Relaxed structures from a DFT study of these cases:
- a Zn vacancy near the interface of amorphous Al2O3 on amorphous InGaZn4O7
- a Zn vacancy with added H near the interface of amorphous Al2O3 on amorphous InGaZn4O7

They can include metastable forms and reference structures, such as a clean host or a free molecule. Learned potentials proposed many of the starting structures, and made any amorphous part.

A periodic cell (Al52Ga11HIn11O155Zn43, net moment 1 μB), relaxed in r2SCAN:
273
Lattice="11 0 0 0 11 0 0 0 25.5228" pbc="T T T"
O 2.176 0.318 0.017
Zn 3.574 4.394 0.047
Al 3.617 1.349 0.068
Zn 0.55 1.323 0.203
O 5.521 3.88 0.173
O 8.566 7.753 0.172
Al 10.677 4.576 0.354
Zn 2.25 6.963 0.382
Zn 10.519 7.904 0.446
Zn 5.089 8.625 0.387
Ga 6.643 0.491 0.517
O 7.002 9.722 0.59
In 7.559 5.803 0.668
O 3.209 8.835 0.799
Zn 8.633 2.269 1.44
O 3.002 5.596 1.444
O 6.011 7.189 1.43
O 3.976 1.843 1.728
O 10.438 1.527 1.846
O 6.887 1.335 2.135
O 7.773 3.946 2.067
O 10.862 4.455 2.144
O 0.888 7.588 2.095
In 7.763 8.434 2.121
In 5.716 3.166 2.282
Zn 4.479 6.492 2.395
O 8.675 6.562 2.547
Zn 1.367 5.683 2.585
Zn 2.392 8.865 2.653
Zn 10.763 10.865 2.809
O 9.572 9.332 2.954
Ga 3.086 0.918 3.085
O 1.709 10.646 3.066
Zn 0.36 2.752 3.163
O 4.888 4.844 3.328
Zn 10.522 7.666 3.547
In 8.964 4.79 3.629
O 3.828 7.878 3.644
O 6.986 9.545 3.672
O 2.182 2.401 3.815
O 4.442 10.938 3.845
Zn 6.352 0.576 3.862
O 5.501 2.469 4.4
O 1.974 5.44 4.442
Zn 5.301 8.913 4.474
Ga 8.694 9.981 4.609
O 10.225 3.334 4.702
In 3.442 3.818 4.682
O 10.33 0.128 4.798
Zn 5.769 5.716 4.835
O 0.973 8.339 4.858
O 9.98 6.274 5.015
Zn 2.651 7.259 5.104
Zn 1.071 10.29 5.244
O 7.592 4.977 5.271
O 7.711 0.391 5.371
O 6.389 7.348 5.575
Zn 4.391 0.496 5.721
In 0.402 4.793 5.74
O 8.979 8.602 5.8
Zn 9.481 1.555 5.893
Ga 8.169 6.833 5.904
O 4.671 4.644 6.098
O 2.526 0.218 6.182
In 6.491 3.194 6.165
O 5.132 9.713 6.252
O 1.889 3.561 6.628
In 10.805 7.917 6.614
O 3.329 7.687 6.856
Zn 1.601 1.631 7.005
Zn 6.744 10.708 6.958
O 5.503 1.391 7.07
O 8.252 2.441 7.123
Zn 5.466 8.102 7.283
O 0.621 6.127 7.409
O 0.842 9.494 7.424
Zn 2.93 9.575 7.389
O 10.777 1.479 7.554
O 8.727 6.83 7.726
Zn 4.701 5.077 7.985
O 6.255 3.971 8.182
Zn 2.367 6.793 8.241
Zn 9.749 2.84 8.512
Ga 2.023 3.827 8.489
O 6.926 9.483 8.464
Zn 4.301 1.16 8.582
O 5.667 6.694 8.58
Zn 0.096 10.837 8.582
Zn 7.342 5.558 8.706
Zn 7.031 2.285 8.756
O 2.642 2.12 8.857
O 3.956 10.258 8.925
Zn 10.266 5.68 8.956
O 3.139 5.123 9.127
O 8.804 4.439 9.264
In 8.598 8.423 9.262
O 0.435 3.975 9.372
O 9.595 10.203 9.723
O 5.73 1.382 9.947
O 2.383 7.716 9.88
O 10.437 7.306 9.968
Zn 5.782 10.159 10.024
O 8.598 2.026 10.053
O 1.28 10.996 10.165
Zn 5.487 7.214 10.411
O 7.547 7.066 10.499
In 2.914 9.589 10.681
Ga 8.589 0.383 10.855
In 2.212 1.718 10.954
Ga 8.435 3.679 11.047
Ga 0.968 7.309 10.974
Zn 3.426 5.133 11.233
O 6.621 3.934 11.318
Zn 0.45 4.355 11.341
H 8.101 6.843 11.265
O 4.822 8.815 11.26
Zn 10.931 10.171 11.346
O 7.198 10.368 11.345
Ga 5.442 2.498 11.373
O 3.728 3.205 11.491
O 9.66 4.842 11.73
O 3.477 0.294 11.834
O 1.636 5.825 11.992
O 4.922 6.121 11.973
O 1.139 8.84 11.989
O 9.822 0.447 12.222
O 0.767 2.631 12.157
Zn 6.51 5.317 12.764
O 9.384 9.016 12.816
O 8.409 2.593 12.853
Zn 4.716 7.821 13.005
Zn 7.536 9.594 13.043
O 5.623 1.649 13.116
Ga 10.169 2.093 13.16
Al 4.119 0.56 13.423
Zn 9.66 5.427 13.566
O 7.965 6.297 13.599
Zn 0.061 8.681 13.671
O 2.958 7.578 13.846
Zn 4.3 3.308 14.046
Al 1.937 6.115 13.972
Ga 7.093 2.44 14.114
Zn 1.58 2.716 14.122
O 0.154 6.781 14.148
O 6.307 8.358 14.129
O 2.709 4.479 14.166
O 3.196 1.699 14.293
O 10.477 3.836 14.311
O 6.171 4.096 14.327
O 4.208 10.015 14.35
O 0.151 1.343 14.472
O 7.144 10.686 14.633
O 1.25 9.711 14.824
Al 2.844 8.95 14.94
Al 7.557 7.322 14.974
Al 5.741 9.803 15.302
Al 0.34 0.055 15.565
O 7.78 1.92 15.769
O 9.043 7.84 15.843
O 1.709 6.018 15.885
Al 8.104 0.211 15.983
Al 10.711 3.827 16.04
Al 5.859 4.808 16.049
O 4.303 5.747 15.991
Al 0.083 6.769 15.985
O 9.691 10.452 15.956
O 4.569 3.296 16.148
Al 2.894 4.515 16.098
O 1.457 3.298 16.212
O 6.782 6.41 16.24
O 5.283 0.186 16.581
O 10.056 5.455 16.561
O 3.166 8.419 16.582
O 6.34 8.929 16.723
O 7.359 4.19 16.982
O 0.317 8.226 17.04
Al 9.714 8.998 16.971
O 0.881 0.569 17.076
Al 4.812 1.829 17.098
O 9.833 2.916 17.21
Al 3.527 6.529 17.428
Al 1.595 2.046 17.495
Al 7.947 2.574 17.514
Al 8.523 5.396 17.529
O 7.713 0.03 17.729
Al 6.412 7.485 17.809
Al 1.9 8.667 17.823
O 3.259 1.575 17.929
O 3.014 4.781 17.893
Al 6.055 10.276 18.001
O 6.148 2.356 18.202
O 5.025 6.563 18.448
O 7.775 6.629 18.574
O 2.415 7.223 18.632
O 9.462 9.448 18.672
O 2.201 10.053 18.831
O 1.079 2.978 18.899
O 8.785 1.924 19.071
Al 10.191 3.103 19.076
O 9.156 4.596 19.083
O 5.962 8.841 19.096
Al 8.921 0.163 19.236
Al 3.299 0.374 19.238
O 5.059 0.157 19.34
Al 2.485 4.21 19.451
Al 5.725 3.115 19.718
O 3.921 3.139 20.084
O 6.449 4.705 20.063
O 1.129 5.309 20.081
Al 5.188 5.945 20.098
O 0.714 8.423 20.145
Al 9.986 8.517 20.066
Al 8.179 5.636 20.153
O 10.657 0.263 20.266
Al 2.016 6.978 20.343
Al 1.167 10.158 20.418
O 9.334 7.001 20.474
O 3.561 5.604 20.642
Al 5.024 8.661 20.587
O 7.737 10.835 20.559
O 2.425 0.444 20.787
Al 6.081 0.367 20.874
O 10.529 3.041 20.928
O 3.293 8.355 20.993
O 5.873 2.091 21.149
O 5.846 7.175 21.204
Al 0.571 4.362 21.429
O 9.502 9.197 21.648
Al 10.731 1.444 21.667
O 5.286 10.001 21.676
Al 4.213 2.655 21.839
O 8.368 5.551 22.03
O 2.193 3.755 22.056
O 1.823 6.65 22.154
Al 9.022 7.302 22.198
Al 8.393 10.5 22.228
O 0.943 10.071 22.362
O 9.225 1.142 22.528
Al 3.278 5.348 22.517
Al 2.338 0.325 22.582
O 3.942 1.163 22.772
O 4.702 4.095 22.818
Al 2.961 8.082 22.765
O 1.052 1.62 22.944
O 6.827 0.337 23.003
O 10.787 4.811 22.971
O 7.627 7.936 23.02
Al 5.965 7.226 23.097
O 4.2 6.84 23.174
Al 8.952 4.582 23.344
O 10.431 7.5 23.284
O 7.546 3.383 23.403
Al 10.608 9.319 23.382
Al 5.059 10.577 23.399
O 3.246 9.857 23.505
Al 7.894 1.666 23.565
Al 0.812 6.36 23.671
Al 1.64 3.263 23.789
O 8.955 9.958 23.899
Al 6.032 4.216 24.001
O 2.273 5.091 24.099
O 5.748 8.875 24.103
O 6.523 5.88 24.217
O 1.931 7.869 24.247
Al 7.7 8.89 24.563
O 3.012 2.735 24.784
Al 2.118 9.572 25.034
O 5.045 0.42 25.093
O 0.385 3.154 25.116
O 9.071 4.734 25.127
O 0.291 9.549 25.098
O 8.016 1.472 25.289
O 0.338 6.144 25.439

A periodic cell (Al52Ga11HIn11O155Zn43, net moment 1 μB), relaxed in r2SCAN:
273
Lattice="11 0 0 0 11 0 0 0 25.5228" pbc="T T T"
O 2.178 0.323 -0.001
Zn 3.567 4.396 0.05
Al 3.621 1.353 0.056
Zn 0.553 1.329 0.198
O 5.52 3.891 0.174
O 8.564 7.749 0.169
Al 10.681 4.578 0.355
Zn 2.246 6.966 0.383
Zn 5.087 8.63 0.379
Ga 6.646 0.496 0.514
Zn 10.518 7.909 0.457
O 7.004 9.726 0.576
In 7.562 5.808 0.67
O 3.207 8.84 0.795
Zn 8.625 2.293 1.431
O 2.994 5.598 1.446
O 6.006 7.192 1.425
O 3.961 1.864 1.715
O 10.43 1.547 1.831
O 6.877 1.356 2.124
O 7.769 3.969 2.075
O 10.856 4.464 2.146
O 0.871 7.597 2.102
In 7.748 8.44 2.113
In 5.71 3.187 2.276
Zn 4.466 6.512 2.392
Zn 1.353 5.696 2.588
O 8.681 6.584 2.565
Zn 2.37 8.884 2.638
Zn 10.741 10.88 2.786
O 9.548 9.358 2.917
O 1.685 10.664 3.043
Ga 3.057 0.939 3.063
Zn 0.34 2.762 3.162
O 4.89 4.872 3.329
Zn 10.478 7.681 3.552
O 3.803 7.898 3.633
O 6.948 9.575 3.636
In 8.95 4.808 3.652
O 2.166 2.42 3.808
O 4.41 10.97 3.833
Zn 6.313 0.611 3.851
O 5.493 2.503 4.389
O 1.976 5.446 4.442
Zn 5.278 8.938 4.448
Ga 8.653 10.008 4.567
O 10.208 3.333 4.71
In 3.449 3.823 4.661
O 10.293 0.148 4.775
Zn 5.758 5.74 4.844
O 0.921 8.353 4.863
O 9.981 6.257 5.032
Zn 2.603 7.289 5.08
Zn 1.017 10.297 5.233
O 7.682 0.421 5.342
O 7.581 5.003 5.305
O 6.369 7.367 5.591
Zn 4.327 0.505 5.712
In 0.406 4.798 5.735
O 8.945 8.596 5.698
Zn 9.448 1.567 5.881
Ga 8.145 6.852 5.943
O 4.665 4.638 6.099
O 2.467 0.224 6.175
In 6.466 3.226 6.187
O 5.106 9.747 6.212
O 1.869 3.558 6.645
In 10.735 7.931 6.625
O 3.27 7.731 6.831
Zn 6.7 10.762 6.916
O 5.441 1.434 7.046
Zn 1.554 1.634 7.016
O 8.213 2.433 7.13
Zn 5.372 8.141 7.25
O 0.627 6.138 7.419
O 0.778 9.504 7.429
Zn 2.831 9.592 7.399
O 10.735 1.454 7.57
O 8.89 6.968 7.735
Zn 4.685 5.095 7.972
O 6.239 3.994 8.241
Zn 2.395 6.775 8.223
O 6.819 9.589 8.445
Zn 9.732 2.822 8.513
Ga 2.014 3.825 8.503
O 5.541 6.744 8.527
Zn 4.279 1.173 8.571
Zn 0.044 10.817 8.617
Zn 7.022 2.293 8.769
Zn 10.235 5.655 8.795
O 2.613 2.112 8.876
O 3.875 10.283 8.914
Zn 7.235 5.544 8.996
O 3.128 5.122 9.15
O 8.814 4.419 9.265
In 8.323 8.437 9.343
O 0.428 3.978 9.379
O 9.577 10.074 9.745
O 2.207 7.775 9.805
O 5.726 1.362 9.947
Zn 5.703 10.198 10.039
O 8.594 1.99 10.061
O 1.208 10.982 10.219
O 10.393 6.962 10.349
O 7.481 6.929 10.419
Zn 5.536 7.254 10.401
In 2.863 9.593 10.67
Ga 8.581 0.329 10.831
In 2.209 1.695 10.964
H 9.839 6.395 10.956
Ga 8.476 3.66 11.064
Ga 1.086 7.234 11.113
Zn 3.506 5.089 11.237
O 4.756 8.813 11.243
O 6.654 3.925 11.3
Zn 0.484 4.327 11.336
O 7.222 10.242 11.293
Ga 5.471 2.49 11.375
Zn 10.885 10.089 11.401
O 3.753 3.175 11.502
O 3.49 0.282 11.825
O 9.695 4.854 11.753
O 4.954 6.121 11.966
O 1.166 8.81 12.04
O 1.724 5.752 12.051
O 9.79 0.43 12.218
O 0.776 2.614 12.165
Zn 6.615 5.397 12.684
O 9.444 9.008 12.815
O 8.452 2.621 12.854
Zn 4.733 7.811 12.992
Zn 7.577 9.537 13.033
O 5.674 1.619 13.097
Ga 10.193 2.058 13.163
Al 4.151 0.547 13.409
Zn 9.686 5.384 13.625
O 8.015 6.253 13.682
Zn 0.078 8.647 13.736
O 2.991 7.557 13.866
Zn 4.335 3.309 14.026
Al 1.996 6.085 14.028
Ga 7.118 2.465 14.104
Zn 1.606 2.695 14.142
O 6.329 8.326 14.125
O 2.737 4.447 14.21
O 0.207 6.744 14.183
O 3.237 1.694 14.276
O 10.521 3.799 14.333
O 6.187 4.106 14.293
O 4.239 10.002 14.34
O 0.195 1.297 14.45
O 7.184 10.646 14.619
O 1.283 9.692 14.848
Al 2.88 8.939 14.948
Al 7.577 7.311 15.004
Al 5.771 9.785 15.292
Al 0.37 0.038 15.577
O 7.804 1.906 15.748
O 1.766 6.007 15.937
O 9.061 7.833 15.863
Al 8.131 0.197 15.966
Al 5.89 4.796 16.031
O 4.333 5.725 16.003
Al 0.134 6.743 16.023
O 9.72 10.438 15.954
O 4.596 3.277 16.142
Al 10.741 3.808 16.063
Al 2.949 4.466 16.127
O 1.484 3.276 16.234
O 6.807 6.396 16.269
O 5.312 0.174 16.57
O 10.084 5.438 16.575
O 3.198 8.414 16.591
O 6.362 8.915 16.72
O 7.388 4.168 16.961
Al 9.738 8.99 16.979
O 0.894 0.559 17.091
Al 4.834 1.812 17.095
O 0.342 8.217 17.051
O 9.855 2.888 17.216
Al 3.533 6.508 17.427
Al 1.611 2.031 17.52
Al 7.967 2.554 17.508
Al 8.527 5.394 17.525
O 7.738 0.028 17.717
Al 6.421 7.478 17.821
Al 1.929 8.662 17.828
O 3.281 1.561 17.93
O 3.053 4.75 17.917
Al 6.08 10.269 17.994
O 6.167 2.347 18.196
O 5.027 6.569 18.458
O 7.784 6.62 18.586
O 2.422 7.208 18.63
O 9.479 9.443 18.676
O 2.225 10.046 18.836
O 1.093 2.966 18.919
O 8.793 1.918 19.078
Al 10.2 3.095 19.084
O 9.164 4.587 19.077
O 5.983 8.84 19.096
Al 8.941 0.158 19.238
Al 3.324 0.367 19.245
O 5.084 0.154 19.335
Al 2.504 4.201 19.478
Al 5.742 3.103 19.714
O 3.94 3.118 20.096
O 6.457 4.695 20.058
O 1.133 5.308 20.076
Al 5.195 5.933 20.098
O 0.73 8.422 20.146
Al 10.002 8.508 20.068
Al 8.191 5.628 20.152
O 10.673 0.264 20.265
Al 2.021 6.973 20.341
Al 1.181 10.156 20.42
O 9.357 6.989 20.476
O 3.567 5.586 20.642
Al 5.036 8.65 20.582
O 7.754 10.824 20.556
O 2.443 0.437 20.79
Al 6.101 0.355 20.872
O 10.527 3.043 20.935
O 3.306 8.344 20.988
O 5.903 2.081 21.149
O 5.854 7.164 21.201
Al 0.566 4.371 21.427
O 9.515 9.192 21.646
Al 10.74 1.445 21.668
O 5.296 9.993 21.67
Al 4.252 2.64 21.843
O 8.368 5.55 22.029
O 2.184 3.766 22.05
O 1.829 6.648 22.151
Al 9.03 7.298 22.197
Al 8.406 10.494 22.228
O 0.952 10.07 22.364
O 9.233 1.139 22.527
Al 3.28 5.341 22.516
Al 2.348 0.324 22.584
O 3.959 1.155 22.772
O 4.71 4.089 22.817
Al 2.97 8.075 22.762
O 1.063 1.621 22.939
O 6.836 0.329 22.999
O 10.784 4.817 22.971
O 7.633 7.938 23.012
Al 5.972 7.221 23.093
O 4.207 6.832 23.171
Al 8.952 4.583 23.347
O 10.436 7.499 23.285
O 7.549 3.381 23.403
Al 10.617 9.315 23.384
Al 5.067 10.57 23.395
O 3.255 9.852 23.5
Al 7.899 1.664 23.559
Al 0.816 6.36 23.671
Al 1.644 3.266 23.781
O 8.964 9.954 23.898
Al 6.036 4.218 24.003
O 2.276 5.093 24.099
O 5.751 8.87 24.097
O 6.534 5.88 24.214
O 1.938 7.868 24.242
Al 7.704 8.889 24.558
O 3.023 2.74 24.767
Al 2.122 9.573 25.026
O 5.048 0.419 25.09
O 0.395 3.16 25.113
O 9.073 4.729 25.132
O 0.297 9.545 25.099
O 8.019 1.475 25.285
O 0.339 6.147 25.44

A periodic cell (Al52Ga11HIn11O155Zn43, net moment 1 μB), relaxed in r2SCAN:
273
Lattice="11 0 0 0 11 0 0 0 25.5228" pbc="T T T"
O 2.175 0.319 0.002
Zn 3.571 4.394 0.049
Al 3.618 1.348 0.067
Zn 0.552 1.327 0.2
O 5.52 3.882 0.174
O 8.566 7.749 0.167
Al 10.676 4.576 0.352
Zn 2.244 6.964 0.382
Zn 5.088 8.621 0.379
Ga 6.641 0.487 0.52
Zn 10.517 7.906 0.457
O 7.001 9.717 0.579
In 7.559 5.8 0.67
O 3.208 8.836 0.793
Zn 8.629 2.266 1.441
O 2.996 5.597 1.442
O 6.004 7.184 1.425
O 3.972 1.837 1.729
O 10.435 1.523 1.837
O 6.884 1.329 2.137
O 7.772 3.944 2.067
O 10.86 4.452 2.141
O 0.879 7.587 2.102
In 7.754 8.43 2.115
In 5.718 3.163 2.282
Zn 4.471 6.494 2.396
O 8.667 6.559 2.544
Zn 1.358 5.682 2.585
Zn 2.384 8.866 2.642
Zn 10.753 10.86 2.801
O 9.56 9.332 2.933
Ga 3.077 0.913 3.088
O 1.699 10.643 3.06
Zn 0.347 2.746 3.159
O 4.879 4.842 3.325
In 8.953 4.79 3.638
Zn 10.496 7.661 3.557
O 3.813 7.882 3.639
O 6.967 9.558 3.648
O 2.17 2.395 3.814
Zn 6.333 0.589 3.879
O 4.425 10.949 3.87
O 5.52 2.477 4.395
O 1.978 5.428 4.439
Zn 5.301 8.906 4.465
Ga 8.67 9.975 4.589
O 10.21 3.313 4.699
In 3.442 3.802 4.668
O 10.311 0.12 4.79
Zn 5.753 5.702 4.838
O 0.926 8.332 4.875
O 9.98 6.241 5.011
Zn 2.609 7.269 5.084
Zn 1.041 10.274 5.24
O 7.58 4.973 5.285
O 7.705 0.382 5.379
O 6.363 7.332 5.572
In 0.4 4.78 5.724
O 8.942 8.565 5.736
Zn 4.365 0.452 5.761
Zn 9.46 1.542 5.888
Ga 8.134 6.814 5.943
O 4.665 4.603 6.103
O 2.489 0.192 6.2
In 6.485 3.202 6.179
O 5.171 9.711 6.24
O 1.856 3.535 6.64
In 10.735 7.9 6.632
O 3.274 7.72 6.831
Zn 1.563 1.606 7.023
Zn 6.769 10.673 6.972
O 5.498 1.389 7.082
O 8.243 2.439 7.129
Zn 5.386 8.096 7.258
O 0.633 6.114 7.402
O 0.769 9.476 7.447
Zn 2.815 9.559 7.435
O 10.743 1.443 7.583
O 8.821 6.848 7.734
Zn 4.691 5.049 7.983
O 6.266 3.975 8.228
Zn 2.393 6.77 8.227
Zn 9.724 2.81 8.52
Ga 2.002 3.815 8.492
O 5.532 6.707 8.529
O 6.927 9.498 8.507
Zn 4.278 1.141 8.576
Zn 0.029 10.799 8.618
Zn 6.993 2.236 8.732
Zn 10.244 5.665 8.827
O 2.622 2.107 8.866
Zn 7.262 5.549 8.941
O 3.897 10.252 8.92
O 3.119 5.107 9.138
O 8.822 4.392 9.333
O 0.426 3.968 9.397
In 8.467 8.305 9.468
O 2.269 7.756 9.827
O 9.587 10.072 9.781
O 5.707 1.352 9.956
Zn 5.742 10.137 10.014
O 8.565 1.951 10.054
O 10.335 7.042 10.212
O 1.226 10.994 10.202
Zn 5.516 7.239 10.392
O 7.44 6.845 10.474
In 2.875 9.585 10.688
Ga 8.56 0.296 10.835
In 2.195 1.708 10.953
Ga 8.394 3.602 11.04
Ga 0.96 7.284 11.002
Zn 3.449 5.129 11.218
H 9.531 5.772 11.229
O 6.605 3.921 11.316
Zn 0.504 4.367 11.329
O 4.767 8.809 11.252
O 7.187 10.262 11.337
Ga 5.42 2.489 11.362
Zn 10.904 10.14 11.396
O 3.711 3.198 11.498
O 3.471 0.297 11.83
O 9.632 4.939 11.763
O 1.653 5.813 12.022
O 4.907 6.121 11.974
O 1.135 8.819 12.013
O 0.724 2.64 12.133
O 9.76 0.424 12.24
Zn 6.597 5.441 12.649
O 8.469 2.697 12.831
O 9.393 8.982 12.845
Zn 4.706 7.813 12.99
O 5.663 1.643 13.097
Ga 10.182 2.043 13.143
Zn 7.534 9.531 13.051
Al 4.137 0.573 13.411
Zn 9.662 5.448 13.727
O 7.99 6.287 13.685
Zn 0.068 8.665 13.708
O 2.964 7.587 13.863
Zn 4.321 3.349 14.002
Al 1.967 6.119 14
Ga 7.107 2.505 14.079
Zn 1.59 2.735 14.125
O 6.284 8.334 14.141
O 2.715 4.483 14.186
O 0.188 6.775 14.204
O 3.218 1.735 14.253
O 10.52 3.848 14.312
O 6.178 4.139 14.279
O 4.213 10.035 14.348
O 0.179 1.343 14.459
O 7.156 10.65 14.626
O 1.261 9.721 14.826
Al 2.857 8.967 14.944
Al 7.543 7.34 15.016
Al 5.739 9.803 15.303
Al 0.355 0.062 15.567
O 7.805 1.926 15.714
O 1.766 6.027 15.935
O 9.018 7.864 15.878
O 9.708 10.463 15.946
Al 8.115 0.214 15.954
Al 10.732 3.825 16.049
Al 5.879 4.811 16.022
O 4.326 5.745 15.995
Al 0.146 6.76 16.041
O 4.585 3.296 16.125
Al 2.939 4.491 16.113
O 1.475 3.298 16.22
O 6.799 6.405 16.281
O 5.296 0.194 16.573
O 10.07 5.46 16.559
O 3.177 8.441 16.585
O 6.331 8.928 16.726
O 7.383 4.179 16.943
O 0.329 8.242 17.049
Al 9.722 9.015 16.974
O 0.895 0.574 17.077
Al 4.823 1.835 17.087
O 9.848 2.902 17.199
Al 3.522 6.524 17.421
Al 1.605 2.05 17.507
Al 7.963 2.567 17.492
Al 8.506 5.418 17.512
O 7.727 0.049 17.706
Al 6.409 7.497 17.83
Al 1.917 8.683 17.831
O 3.272 1.582 17.925
O 3.046 4.764 17.907
Al 6.068 10.289 17.997
O 6.16 2.365 18.184
O 5.012 6.59 18.46
O 7.77 6.633 18.591
O 2.407 7.221 18.623
O 9.468 9.461 18.674
O 2.218 10.066 18.837
O 1.084 2.982 18.905
O 8.789 1.933 19.064
Al 10.194 3.111 19.074
O 9.156 4.602 19.06
O 5.982 8.859 19.103
Al 8.933 0.174 19.234
Al 3.315 0.39 19.244
O 5.075 0.173 19.337
Al 2.5 4.213 19.469
Al 5.736 3.111 19.709
O 3.931 3.124 20.089
O 6.449 4.704 20.051
O 1.129 5.316 20.073
Al 8.187 5.636 20.146
Al 5.188 5.942 20.095
O 0.722 8.435 20.139
Al 9.993 8.521 20.063
O 10.665 0.276 20.264
Al 2.014 6.982 20.338
Al 1.173 10.169 20.42
O 9.354 6.997 20.47
O 3.561 5.592 20.638
Al 5.03 8.658 20.584
O 7.749 10.841 20.553
O 2.434 0.452 20.79
Al 6.094 0.366 20.878
O 10.523 3.053 20.927
O 3.299 8.349 20.986
O 5.895 2.092 21.146
O 5.848 7.171 21.2
Al 0.566 4.376 21.426
O 9.506 9.199 21.642
Al 10.734 1.456 21.666
O 5.288 10.001 21.67
Al 4.24 2.647 21.839
O 2.183 3.767 22.049
O 8.367 5.552 22.021
O 1.824 6.652 22.148
Al 9.027 7.303 22.192
Al 8.402 10.504 22.225
O 0.946 10.077 22.361
O 9.23 1.147 22.528
Al 3.277 5.344 22.515
Al 2.342 0.33 22.585
O 3.953 1.161 22.771
O 4.704 4.092 22.817
Al 2.965 8.079 22.761
O 1.057 1.627 22.939
O 6.831 0.337 22.992
O 10.781 4.821 22.968
O 7.631 7.935 23.014
Al 5.969 7.223 23.092
O 4.203 6.835 23.167
Al 8.947 4.587 23.342
O 10.433 7.504 23.28
O 7.545 3.384 23.401
Al 10.612 9.32 23.383
Al 5.062 10.573 23.396
O 3.249 9.855 23.498
Al 7.894 1.667 23.563
Al 0.811 6.363 23.669
Al 1.643 3.267 23.784
O 8.958 9.958 23.895
Al 6.032 4.216 24.003
O 2.274 5.092 24.097
O 5.748 8.872 24.094
O 6.527 5.879 24.213
O 1.934 7.868 24.242
Al 7.703 8.888 24.557
O 3.016 2.736 24.78
Al 2.119 9.571 25.028
O 5.046 0.418 25.09
O 0.387 3.157 25.111
O 9.07 4.733 25.125
O 0.293 9.545 25.098
O 8.01 1.471 25.287
O 0.336 6.146 25.437
